Relaxed structures: GaTi on amorphous ZrO2

The learned potential PET-MAD made the oxide and the electrode by melting and quenching. DFT then relaxed the atoms toward forces of 0.1 eV/Å.

A periodic stack of oxide and electrode (Ga33O84Ti33Zr42), relaxed in r2SCAN:
192
Lattice="10.5 0 0 0 10.5 0 0 0 25.2392" pbc="T T T"
Zr 2.08 2.599 0.067
Zr 2.119 7.995 0.106
Zr 9.77 0.192 0.251
O 0.573 9.186 0.348
Zr 7.613 2.936 0.485
Zr 9.74 5.778 0.516
O 3.175 4.191 0.569
O 6.116 10.042 0.798
O 3.641 1.442 0.929
O 1.009 6.55 1.063
O 3.624 6.569 1.145
O 0.756 3.889 1.219
O 3.269 9.193 1.243
O 0.945 1.261 1.252
O 6.218 7.3 1.38
O 8.605 4.421 1.542
O 5.855 4.467 1.534
O 8.811 1.586 1.745
O 6.356 1.937 1.782
O 8.791 9.559 1.843
O 9.018 6.897 2.032
Zr 2.231 5.186 2.155
Zr 2.609 0.424 2.332
Zr 7.197 0.146 2.504
Zr 7.261 5.858 2.623
Zr 4.435 7.858 2.621
Zr 10.311 2.699 2.804
Zr 5.439 3.154 3.148
O 3.474 4.001 3.235
O 5.866 9.225 3.405
O 4.051 1.457 3.528
Zr 9.454 8.298 3.465
O 2.815 6.749 3.619
O 1.516 1.799 3.67
O 0.476 4.46 3.701
O 5.476 6.391 3.66
O 3.254 9.531 3.705
O 0.658 9.549 3.835
O 7.114 4.136 3.874
O 8.012 6.946 4.247
O 6.502 1.182 4.312
O 8.182 9.529 4.437
O 9.424 1.733 4.451
O 0.295 7.182 4.795
Zr 4.814 10.469 4.824
Zr 2.093 8.31 5.018
Zr 2.997 2.782 5.053
O 4.952 3.671 5.197
Zr 6.524 7.908 5.243
O 4.381 8.058 5.242
Zr 0.476 0.615 5.272
Zr 4.069 5.792 5.26
O 2.338 4.612 5.624
Zr 0.354 5.328 5.601
Zr 7.909 0.601 5.935
O 9.029 4.626 5.904
Zr 7.133 4.075 6.01
O 6.106 5.962 6.043
O 4.01 1.252 6.134
O 1.544 1.998 6.302
O 6.215 9.847 6.277
O 1.996 9.874 6.258
O 9.676 0.07 6.596
O 7.461 2.286 6.969
Ti 2.709 0.863 7.482
Ga 2.907 6.838 7.745
Ti 5.647 6.345 7.858
Ti 6.143 9.109 8.119
Ga 4.299 3.735 8.319
Ga 8.184 7.494 8.361
Ga 0.223 7.198 8.476
Ga 9.524 4.593 8.857
Ga 1.61 4.822 8.879
Ga 6.798 4.471 9.028
Ti 7.531 1.947 9.09
Ga 0.531 0.638 9.22
Ga 4.838 1.15 9.231
Ga 8.419 9.975 9.16
Ga 4.38 7.863 9.63
Ti 2.545 2.447 9.824
Ti 2.901 10.029 10.032
Ga 10.182 2.587 10.407
Ti 3.77 5.366 10.518
Ga 0.234 8.994 10.462
Ti 6.612 6.616 10.555
Ti 1.938 7.093 10.671
Ti 6.187 10.048 10.833
Ti 5.515 3.143 10.9
Ga 9.438 6.313 10.994
Ti 8.197 3.936 11.358
Ga 8.272 8.537 11.442
Ti 1.071 4.489 11.53
Ti 9.187 0.41 11.64
Ti 4.171 0.836 12.041
Ga 1.443 1.442 12.034
Ti 4.587 7.835 12.203
Ga 3.289 3.393 12.291
Ga 7.074 1.68 12.507
Ga 2.369 9.297 12.505
Ga 5.485 5.229 12.674
Ti 0.176 7.815 13.01
Ti 9.762 2.532 13.304
Ti 2.787 5.843 13.279
Ti 9.924 5.166 13.394
Ti 7.398 6.938 13.362
Ti 6 10.007 13.757
Ga 8.646 9.325 13.949
Ti 5.087 2.539 14.025
Ti 7.51 4.07 14.002
Ga 0.498 0.105 14.107
Ga 3.477 0.474 14.568
Ti 1.892 3.056 14.604
Ga 4.729 7.217 14.849
Ti 2.049 8.387 14.974
Ti 7.941 1.234 15.126
Ga 1.202 5.768 15.37
Ti 9.185 6.891 15.368
Ga 4.057 4.717 15.466
Ga 9.686 3.888 15.648
Ti 7 8.599 15.783
Ga 6.774 5.853 15.981
Ga 10.475 1.611 16.287
Ga 6.338 3.275 16.339
Ga 4.289 9.214 16.355
Ga 9.949 9.339 16.43
Ga 3.791 2.322 16.597
Ti 2.108 0.147 16.768
Ti 6.01 0.706 17.049
Ti 0.966 7.361 17.411
Ti 8.489 7.546 17.963
O 2.478 7.221 18.641
O 2.169 0.213 18.701
O 10.139 6.551 18.665
O 6.771 0.895 18.788
O 1.722 4.311 19.025
Zr 1.855 2.176 19.091
O 4.686 4.82 19.096
O 7.001 6.72 19.116
O 8.361 4.009 19.197
O 10.331 2.472 19.271
Zr 3.163 9.033 19.36
O 5.188 9.454 19.394
Zr 8.319 1.983 19.522
Zr 10.263 4.661 19.71
Zr 6.527 4.82 19.691
Zr 3.094 5.63 19.851
O 8.528 8.745 19.954
O 3.654 2.139 20.197
Zr 5.295 0.815 20.444
Zr 10.291 7.805 20.407
Zr 6.554 8.292 20.376
O 1.385 9.059 20.462
O 6.546 2.694 20.578
O 4.306 7.337 20.832
O 1.271 6.33 20.937
O 9.165 6.099 21.102
O 8.952 1.168 21.347
O 3.585 9.949 21.347
O 1.442 1.552 21.411
O 6.716 10.177 21.372
O 0.244 3.966 21.482
O 3.002 4.532 21.593
O 6.429 5.189 21.673
Zr 3.15 2.564 22.186
Zr 1.501 10.142 22.197
O 10.203 8.737 22.25
O 5.006 1.595 22.386
O 7.347 7.894 22.354
Zr 8.532 9.832 22.352
O 8.37 3.626 22.508
Zr 10.024 2.451 22.691
Zr 6.345 3.252 22.678
Zr 1.387 5.328 22.681
Zr 4.067 8.011 22.742
Zr 8.133 5.873 22.829
O 10.479 0.475 23.436
O 1.474 3.343 23.521
O 4.508 3.801 23.594
O 2.466 8.992 23.555
O 2.706 6.558 23.701
O 5.214 9.428 23.73
O 2.916 1.231 23.809
O 10.132 5.496 23.752
O 5.333 6.932 24.018
O 6.551 1.87 24.305
O 8.203 9.807 24.321
O 6.901 4.546 24.355
Zr 4.91 0.714 24.577
O 9.316 2.317 24.666
O 8.252 6.883 24.697
Zr 6.723 8.331 24.894
Zr 4.874 5.203 25.057

A periodic stack of oxide and electrode (Ga33O84Ti33Zr42), relaxed in r2SCAN:
192
Lattice="10.5 0 0 0 10.5 0 0 0 25.0595" pbc="T T T"
O 0.016 8.419 0.002
Zr 6.791 8.374 0.035
Zr 4.211 10.455 0.239
Zr 8.045 1.891 0.414
O 0.2 5.327 0.413
Zr 3.71 3.296 0.677
O 7.536 10.354 0.732
O 5.986 6.493 0.803
O 2.374 10.181 1.117
O 1.807 2.531 1.238
Zr 9.802 6.859 1.162
O 7.34 3.841 1.295
O 5.083 8.849 1.288
O 9.766 2.834 1.517
O 2.6 7.343 1.474
O 10.431 0.17 1.726
O 4.784 1.485 1.661
O 8.107 8.063 1.719
O 4.02 4.713 2.131
Zr 4.441 6.995 2.087
Zr 8.594 9.862 2.434
Zr 1.853 8.879 2.541
O 7.83 1.577 2.564
Zr 0.735 1.882 2.794
O 9.264 5.592 2.851
O 0.065 7.922 2.877
Zr 8.295 3.727 3.112
Zr 5.936 1.163 3.411
O 3.476 8.294 3.642
O 6.88 9.855 3.617
O 1.593 0.12 3.927
O 2.404 2.778 3.862
O 6.201 3.239 3.854
O 5.341 6.244 3.865
O 9.953 2.939 4.138
Zr 4.208 4.386 4.156
O 9.396 10.176 4.385
O 4.372 0.294 4.536
Zr 9.873 6.712 4.472
O 2.823 5.544 4.889
O 7.847 4.819 5.024
O 8.264 7.66 5.08
Zr 2.852 1.459 5.301
O 6.908 1.238 5.415
Zr 6.582 6.482 5.468
O 0.949 7.889 5.506
Zr 3.96 8.96 5.464
O 4.379 2.777 5.596
Zr 7.672 9.856 5.598
O 0.171 5.363 5.703
Zr 0.444 9.934 5.739
O 5.971 8.633 5.912
Zr 6.769 3.187 6.041
O 0.847 1.519 6.069
Zr 10.461 3.353 6.185
O 5.339 4.896 6.186
O 2.515 10.069 6.445
Zr 2.022 6.171 6.538
O 3.938 7.311 6.742
O 8.636 2.78 6.916
O 9.318 9.693 6.857
O 1.968 3.943 6.952
Ti 3.946 3.585 7.375
Ti 5.625 8.624 7.947
Ti 5.043 6.008 7.979
Ga 5.077 0.945 8.296
Ga 7.633 6.593 8.311
Ga 8.673 8.834 8.467
Ti 2.763 10.353 8.464
Ti 8.781 2.635 8.889
Ga 5.953 3.36 8.905
Ti 1.685 4.003 8.894
Ga 9.741 5.088 9.022
Ga 7.227 0.09 9.208
Ga 0.857 8.712 9.317
Ga 3.452 7.911 9.475
Ga 0.86 1.926 10.01
Ti 3.587 2.335 9.977
Ga 1.262 6.19 10.161
Ti 3.861 5.33 10.318
Ti 9.598 0.116 10.394
Ti 7.351 4.87 10.422
Ga 6.346 7.402 10.379
Ti 9.314 7.35 10.563
Ti 4.758 10.164 10.749
Ti 6.834 1.841 10.941
Ga 2.106 0.058 11.102
Ti 9.661 3.604 11.379
Ti 2.019 3.886 11.811
Ti 7.153 9.469 11.918
Ga 4.942 3.585 11.986
Ga 4.238 7.763 12.021
Ti 1.657 8.117 12.012
Ga 5.824 5.926 12.482
Ga 9.843 9.208 12.509
Ga 8.717 1.236 12.649
Ga 3.546 1.644 12.679
Ga 0.297 5.848 12.681
Ga 7.46 3.721 12.954
Ti 8.212 6.782 13.007
Ti 0.904 1.131 13.304
Ti 3.521 9.747 13.527
Ti 5.964 0.909 13.678
Ti 3.442 5.708 13.671
Ti 9.961 3.543 14.031
Ti 5.797 8.17 14.267
Ga 8.309 9.146 14.445
Ga 2.244 3.397 14.499
Ga 5.107 3.353 14.65
Ti 0.287 7.932 14.602
Ti 6.644 5.505 15.023
Ga 9.084 1.196 15.215
Ga 2.95 7.787 15.184
Ga 1.256 5.553 15.315
Ga 1.636 10.118 15.408
Ti 3.607 1.398 15.564
Ga 7.765 3.259 15.645
Ga 9.207 5.867 15.559
Ga 6.858 10.369 16.03
Ti 0.763 2.175 16.276
Ga 4.922 6.763 16.469
Ti 7.545 7.816 16.599
Ti 4.423 9.547 16.705
Ti 9.828 9.81 16.849
Ti 3.888 4.25 16.855
Ti 5.699 2.025 17.15
Ga 1.462 8.239 17.307
Ga 2.052 0.387 17.775
O 0.247 3.181 17.794
O 2.583 4.582 18.186
O 5.108 3.638 18.266
O 7.647 8.138 18.439
O 7.964 1.893 18.563
O 4.949 9.304 18.637
Zr 7.182 10.233 18.746
O 9.388 10.199 18.712
O 9.912 6.265 18.788
Zr 0.624 4.792 19.023
O 5.683 1.295 19.091
Zr 9.908 1.784 19.053
Zr 3.724 7.638 19.15
Zr 6.869 3.262 19.652
Zr 4.035 0.312 19.858
Zr 3.576 3.95 20
O 4.48 5.986 19.961
Zr 8.472 6.956 19.97
Zr 0.616 9.52 20.021
O 2.942 2.06 20.123
O 7.491 5.098 20.147
O 9.901 3.613 20.183
O 1.996 7.955 20.332
O 1.867 4.959 20.633
O 10.191 0.854 20.877
O 6.678 7.586 20.868
O 9.641 8.397 20.874
O 7.384 10.327 20.95
O 5.393 3.689 20.984
O 4.358 8.821 21.034
O 2.232 10.313 21.183
O 7.78 2.52 21.427
Zr 5.689 6.064 21.713
O 4.774 0.935 21.8
O 9.085 6.191 21.913
Zr 8.922 4.187 22.082
Zr 6.134 9.211 22.1
O 3.324 3.491 22.215
Zr 2.672 8.381 22.265
Zr 8.81 0.502 22.376
Zr 2.741 1.468 22.412
O 3.703 6.514 22.467
Zr 2.115 5.167 22.734
Zr 5.622 2.665 22.846
O 0.345 4.114 22.823
O 6.853 4.686 22.773
O 1.177 7.088 22.863
O 0.062 9.731 22.853
Zr 9.712 7.817 23.059
O 8.036 9.177 23.217
O 6.091 7.33 23.298
O 7.024 1.559 23.704
O 2.729 9.868 23.72
O 1.36 1.701 23.785
O 5.508 9.699 23.968
O 4.052 1.741 24.154
O 8.732 3.702 24.174
O 9.536 1.127 24.299
O 5.304 3.902 24.545
O 2.429 4.312 24.558
O 8.428 6.747 24.59
Zr 0.738 10.389 24.709
Zr 7.03 5.083 24.802
Zr 0.387 3.464 24.86

A periodic stack of oxide and electrode (Ga33O84Ti33Zr42), relaxed in r2SCAN:
192
Lattice="10.5 0 0 0 10.5 0 0 0 25.5065" pbc="T T T"
Zr 6.12 6.53 0.037
Zr 8.04 9.581 0.03
O 3.847 3.374 0.141
O 4.414 10.484 0.125
Zr 3.324 8.847 0.183
Zr 7.774 2.707 0.336
Zr 2.004 5.676 0.287
O 0.568 1.089 0.561
O 5.896 1.947 0.91
Zr 2.017 2.506 0.892
O 4.316 6.77 0.941
O 6.339 4.627 0.956
O 8.354 0.886 1.07
O 7.692 6.88 1.313
O 2.051 7.56 1.292
O 6.462 9.254 1.337
O 0.156 6.01 1.474
O 9.292 9.116 1.78
O 3.424 1.506 1.99
Zr 4.812 3.748 1.976
O 2.289 4.322 1.996
Zr 8.884 5.299 2.01
Zr 5.325 0.357 2.268
Zr 9.96 0.631 2.299
O 8.362 3.266 2.318
O 3.824 9.234 2.354
Zr 0.427 7.828 2.528
O 0.973 2.054 2.843
O 0.968 9.835 2.927
Zr 7.494 8.379 2.951
Zr 3.832 7.254 3.083
O 5.531 2.461 3.323
O 4.524 5.255 3.361
O 9.179 6.99 3.395
Zr 2.436 0.653 3.637
O 5.922 7.375 3.568
O 6.82 10.273 3.568
O 10.028 4.541 3.703
O 1.821 7.295 3.914
O 9.063 1.118 4.024
Zr 1.426 3.855 4.121
O 4.34 0.29 4.344
Zr 8.639 3.1 4.402
O 2.953 2.551 4.504
O 7.604 5.075 4.643
O 8.277 8.647 4.966
Zr 5.646 5.907 5.245
O 4.032 7.282 5.22
Zr 4.922 2.463 5.316
Zr 7.62 0.078 5.474
O 7.082 2.115 5.509
O 0.034 2.806 5.519
O 2.133 4.975 5.523
Zr 8.709 6.748 5.489
O 1.879 0.237 5.561
O 5.042 4.262 6.04
Zr 1.972 6.852 6.025
O 10.482 6.848 6.243
Zr 4.033 9.899 6.235
O 6.026 9.831 6.423
O 9.277 0.336 6.731
Zr 0.534 1.213 6.665
O 6.984 6.7 6.669
O 4.21 1.381 6.877
O 2.562 8.627 6.932
Ga 3.364 1.045 8.609
Ga 6.742 7.108 8.653
Ga 9.119 0.457 8.849
Ga 3.019 6.039 8.821
Ti 2.676 8.894 8.79
Ga 5.345 9.373 8.832
Ga 9.987 3.155 8.909
Ga 5.275 5.023 9.539
Ga 6.728 1.076 9.618
Ga 0.142 9.08 9.57
Ga 7.789 4.113 9.681
Ti 1.108 1.143 9.849
Ga 1.569 4.212 9.814
Ga 9.038 7.094 9.775
Ti 4.505 7.484 10.422
Ti 7.615 9.214 10.375
Ti 1.334 6.904 10.64
Ga 3.323 2.523 10.836
Ti 4.669 0.194 11.067
Ga 9.014 2.026 11.089
Ga 9.799 5.257 11.208
Ti 5.99 2.983 11.258
Ga 2.413 9.139 11.477
Ti 3.567 5.039 11.581
Ti 6.731 6.068 11.585
Ti 10.085 10.266 11.972
Ti 0.904 3.309 12.295
Ga 5.979 8.608 12.323
Ti 7.125 0.685 12.475
Ti 8.905 7.815 12.528
Ga 2.071 0.896 12.609
Ti 8.289 3.911 12.776
Ga 0.721 6.09 13.202
Ti 3.615 7.148 13.165
Ti 4.475 2.016 13.44
Ga 5.459 4.489 13.405
Ga 9.713 1.769 13.712
Ti 0.986 8.841 13.758
Ti 3.843 9.76 13.779
Ga 2.696 4.439 14.275
Ga 8.886 9.866 14.394
Ga 6.597 7.74 14.62
Ti 7.137 2.337 14.894
Ga 7.377 5.107 14.897
Ga 6.215 10.419 14.883
Ti 10.232 4.019 15.014
Ti 1.88 2.036 15.249
Ti 9.19 7.006 15.246
Ti 1.641 6.958 15.496
Ga 4.155 6.337 15.794
Ga 4.317 1.081 16.091
Ti 5.033 3.729 16.072
Ga 2.328 9.509 16.13
Ga 9.465 1.557 16.247
Ti 4.897 8.832 16.448
Ga 10.429 8.743 16.648
Ti 7.741 9.367 16.874
Ti 7.953 3.891 17.105
Ga 10.402 5.611 17.117
Ti 6.435 6.533 17.051
Ti 2.496 4.641 17.173
Ga 0.944 0.571 17.652
Ti 0.377 3.128 17.842
Ti 3.215 2.409 18.121
Ti 2.535 7.488 18.105
Zr 6.187 1.36 18.28
Ti 3.531 10.229 18.488
O 7.668 10.36 18.585
O 7.586 2.956 18.714
O 3.002 5.662 18.943
O 5.889 6.484 18.864
Zr 4.851 4.824 19.275
O 4.794 2.708 19.388
Zr 5.598 8.494 19.398
O 1.104 7.258 19.471
O 3.521 8.406 19.707
O 0.146 10.277 19.693
O 5.239 0.109 19.785
O 0.043 3.229 19.812
O 7.679 8.148 19.95
Zr 1.088 5.217 19.971
O 9.481 5.466 20.256
Zr 8.76 9.87 20.319
O 2.693 0.284 20.388
Zr 8.523 3.508 20.444
Zr 1.59 8.934 20.564
Zr 0.883 1.498 20.799
O 6.966 5.024 20.802
O 2.585 2.736 21.044
Zr 4.321 1.502 21.105
O 9.089 1.46 21.056
Zr 8.298 6.699 21.182
O 6.547 2.372 21.391
O 4.359 5.133 21.388
O 9.873 8.28 21.359
O 5.472 7.902 21.649
O 7.513 10.055 21.961
O 1.038 4.854 22.082
O 2.114 7.686 22.188
O 0.873 10.238 22.216
O 8.486 3.822 22.517
Zr 6.051 4.167 22.481
Zr 3.901 6.743 22.583
O 0.678 2.323 22.714
O 4.716 0.386 22.798
Zr 7.824 1.479 22.816
O 4.356 2.945 22.848
O 9.118 6.52 23.038
Zr 2.367 3.565 23.057
Zr 5.925 9.247 23.112
Zr 0.273 8.09 23.304
Zr 9.94 4.767 23.733
O 5.865 5.747 23.678
Zr 0.618 0.703 24.05
O 3.054 5.473 23.961
O 6.594 2.829 24.063
O 4.402 8.083 24.109
O 6.853 0.295 24.332
O 9.152 1.837 24.278
O 9.659 9.523 24.252
O 2.518 1.694 24.388
O 7.059 8.131 24.423
O 0.628 6.484 24.48
Zr 4.764 1.701 24.616
O 1.722 9.295 24.598
O 1.121 3.939 24.921
O 8.88 4.484 25.466

A periodic stack of oxide and electrode (Ga33O84Ti33Zr42), relaxed in r2SCAN:
192
Lattice="10.5 0 0 0 10.5 0 0 0 25.5402" pbc="T T T"
Zr 9.197 8.972 0.232
O 5.196 9.04 0.304
Zr 7.156 5.717 0.436
Zr 3.9 7.433 0.445
O 2.818 0.43 0.48
Zr 10.11 3.979 0.503
O 8.736 2.3 0.553
O 1.378 2.719 0.694
Zr 6.651 2.38 0.909
O 2.125 8.263 0.996
O 0.213 10.446 1.006
O 7.684 7.766 1.101
O 1.005 5.183 1.205
O 5.423 6.416 1.394
O 5.603 0.762 1.527
O 10.15 7.815 1.651
O 8.184 10.184 1.662
O 3.461 4.018 1.753
O 6.427 4.232 1.799
O 8.682 5.336 1.898
Zr 6.317 9.398 2.074
Zr 2.106 9.943 2.149
Zr 9.524 1.2 2.403
Zr 1.306 6.722 2.391
O 10.061 3.223 2.567
O 3.408 6.923 2.594
Zr 1.823 3.166 2.857
Zr 4.646 5.188 2.863
O 7.588 2.103 2.957
Zr 8.654 7.228 2.996
O 4.003 9.585 3.033
O 1.069 1.016 3.143
Zr 7.896 4.112 3.407
O 6.628 7.912 3.473
O 3.419 2.078 3.561
O 2.148 4.99 3.745
O 1.566 8.58 3.742
O 10.488 6.446 3.926
O 6.438 10.425 4.045
O 5.881 4.081 4.119
O 9.403 1.015 4.432
O 8.957 8.57 4.442
Zr 4.361 0.647 4.512
O 8.006 5.859 4.491
Zr 3.559 7.821 4.573
O 4.456 6.023 4.788
O 0.999 3.066 4.953
Zr 7.474 1.438 5.083
Zr 0.896 1.052 5.298
O 2.66 0.129 5.388
O 8.164 3.409 5.4
Zr 0.233 7.936 5.44
Zr 6.936 8.657 5.386
O 5.512 1.979 5.62
O 4.93 8.863 5.599
Zr 1.37 4.984 5.681
O 2.094 7.028 5.786
Zr 5.063 4.138 5.978
O 0.02 9.903 6.129
O 7.61 10.36 6.37
O 3.079 4.18 6.505
Zr 8.204 5.257 6.471
O 10.206 6.099 6.518
O 6.288 5.418 6.803
O 8.19 7.75 6.898
Ti 9.079 9.551 7.325
Ti 2.538 3.312 8.159
Ga 10.496 3.702 8.395
Ti 9.546 6.983 8.406
Ga 2.095 0.799 8.592
Ga 5.375 2.821 8.688
Ga 0.817 8.994 8.813
Ga 7.919 2.976 8.862
Ti 10.035 1.105 9.227
Ga 4.404 9.971 9.344
Ga 7.297 5.645 9.471
Ga 1.417 5.526 9.601
Ga 6.109 8.224 9.551
Ga 8.884 9.241 9.884
Ti 3.296 7.482 9.971
Ga 3.838 4.576 10.191
Ti 6.91 0.757 10.283
Ti 3.771 1.751 10.392
Ti 9.517 4.972 10.734
Ti 0.342 7.574 10.996
Ti 2.091 9.854 10.99
Ti 1.148 2.68 11.101
Ga 8.819 2.466 11.156
Ti 6.335 3.658 11.316
Ti 7.806 7.419 11.432
Ga 5.323 6.316 11.49
Ti 9.842 0.212 11.87
Ti 4.723 9.167 11.931
Ga 5.299 1.369 12.372
Ga 1.425 5.199 12.392
Ga 3.536 3.432 12.492
Ga 2.635 7.605 12.503
Ga 7.404 9.776 12.505
Ga 9.595 6.48 12.986
Ti 2.58 0.984 13.056
Ti 9.796 3.679 13.253
Ga 0.762 9.149 13.312
Ti 7.664 1.789 13.367
Ti 7.184 5.211 13.585
Ti 4.02 5.753 13.875
Ga 6.049 7.787 13.961
Ga 5.593 10.378 14.411
Ti 8.828 8.626 14.524
Ti 10.213 1.012 14.559
Ti 1.819 3.31 14.575
Ti 3.326 9.044 14.591
Ti 4.796 2.61 14.714
Ti 1.366 6.722 14.746
Ga 9.354 5.709 15.263
Ti 8.52 3.24 15.46
Ga 2.554 0.875 15.71
Ga 7.631 0.674 15.847
Ga 0.867 9.179 15.828
Ga 5.662 4.911 15.901
Ga 2.905 5.081 16.263
Ga 4.25 7.283 16.256
Ga 7.175 7.284 16.267
Ti 4.846 0.388 16.912
Ga 0.575 1.971 16.917
Ga 9.835 7.326 17.147
Ga 6.263 2.697 17.227
Ti 0.27 4.578 17.188
Ti 3.539 2.789 17.284
Ti 7.911 4.958 17.474
Ti 9.443 10.008 17.617
Ti 8.714 2.275 17.934
O 4.85 10.13 18.677
O 0.897 4.783 19.017
O 2.292 7.202 19.049
O 0.274 9.892 18.96
O 8.255 0.072 19.191
O 3.369 3.058 19.194
O 6.351 8.093 19.178
Zr 4.058 8.218 19.206
Zr 2.926 5.103 19.344
O 7.716 5.353 19.359
O 4.591 6.29 19.598
Zr 3.635 1.084 19.679
O 8.873 2.716 19.881
Zr 9.633 4.979 19.969
Zr 0.839 8.207 20.055
Zr 6.582 9.854 20.088
O 2.646 9.71 20.182
Zr 10.081 0.871 20.31
Zr 6.829 2.849 20.431
O 5.565 1.248 20.533
Zr 6.464 6.51 20.527
O 1.24 1.86 20.924
O 5.816 4.415 20.918
O 10.119 6.787 20.933
O 4.841 8.87 21.132
O 2.578 4.72 21.327
O 0.022 9.585 21.399
O 7.338 8.605 21.62
O 10.063 4.204 21.809
O 2.162 7.596 21.799
O 8.587 0.768 21.947
O 7.851 5.866 22.162
O 5.225 6.526 22.193
Zr 1.337 3.376 22.314
Zr 3.053 9.354 22.308
O 7.32 3.015 22.411
Zr 9.004 9.334 22.701
Zr 9.819 5.982 23.049
Zr 3.117 6.087 22.976
Zr 6.209 4.728 23.06
Zr 5.891 8.305 23.301
O 4.798 10.153 23.33
O 4.251 4.365 23.457
O 1.245 5.225 23.502
O 1.843 10.347 23.481
Zr 8.353 1.897 23.775
O 2.361 2.442 23.823
O 3.766 7.919 23.822
O 9.913 7.888 23.873
O 10.303 2.694 24.054
O 7.563 8.995 24.212
O 9.579 0.117 24.291
O 6.223 6.531 24.402
O 6.755 1.176 24.705
Zr 1.034 1.028 24.833
O 6.96 3.94 24.848
O 9.124 5.351 24.833
O 3.178 5.811 25.122
Zr 4.68 0.506 25.156
Zr 3.161 3.739 25.258
O 4.71 2.537 25.471
